Sr3BiBr3 (Pm-3m)

Sr3BiBr3 was modelled from Sr3SbBr3 (Pm-3m; itself a constructed crystal) by replacing Sb by Bi.

How was it computed?
The geometry is from HSE06 (our DFT code, 420 eV cutoff) under symmetry constraints. Values from r2SCAN (our DFT code) and r2SCAN+SOC (our DFT code) follow a separate relaxation.

Computing times, on virtual CPUs of a shared AMD EPYC server
Method | k-points | One run
HSE06 (our DFT code) | 4×4×4 | 39 s on 2 CPUs
HSE06 (VASP) | 3×3×3 | not given
r2SCAN (our DFT code) | 4×4×4 | 28 s on 1 CPU
r2SCAN+SOC (our DFT code) | 4×4×4 | 42 s on 2 CPUs
HISS (our DFT code) | 3×3×3 | 46 s on 1 CPU
One run is the wall time to compute the 7-atom cell from scratch, at fixed geometry with those k-points, plus any analysis of its bands, orbitals and charges, which differs between methods. Semilocal runs correct the energies, forces and stresses of HSE06 (VASP) and HISS (our DFT code) for a coarse k-mesh, and a single run's time leaves them out.

The formation energy's elemental references include the Br2 molecule.

Where are the atoms?
The crystal is cubic (Pm-3m). Its primitive cell in extended XYZ format, in Å:
7
Lattice="6.4885 0 0 0 6.4885 0 0 0 6.4885" pbc="T T T"
Br 3.244 0 0
Br 0 3.244 0
Br 0 0 3.244
Sr 0 3.244 3.244
Sr 3.244 0 3.244
Sr 3.244 3.244 0
Bi 3.244 3.244 3.244

What does the calculation predict?
Property | HSE06 | r2SCAN | r2SCAN+SOC
Band gap (eV) | 2.23 | 1.88 | 1.40
Formation energy (eV/atom) | −1.913 | −2.045 | −2.035
Volume per atom (Å³) | 39.02 | 38.81 | 38.70
Harmonic-mean electron mass (m_e) | n/a | 0.403 | 0.414
Harmonic-mean hole mass (m_e) | n/a | 0.34 | 0.27

In HSE06 the gap is direct; the valence edge is mainly Bi p; the conduction edge is mainly Br s, Sr s and Bi s. All-electron LDA in the program FLEUR disagrees on the harmonic-mean electron mass, giving 0.183 m_e. Local-orbital PBEsol in the program CP2K disagrees on the harmonic-mean electron mass, giving 0.185 m_e.

What is known of its stability?
At 0 K, HSE06 finds no imaginary vibration at the zone centre.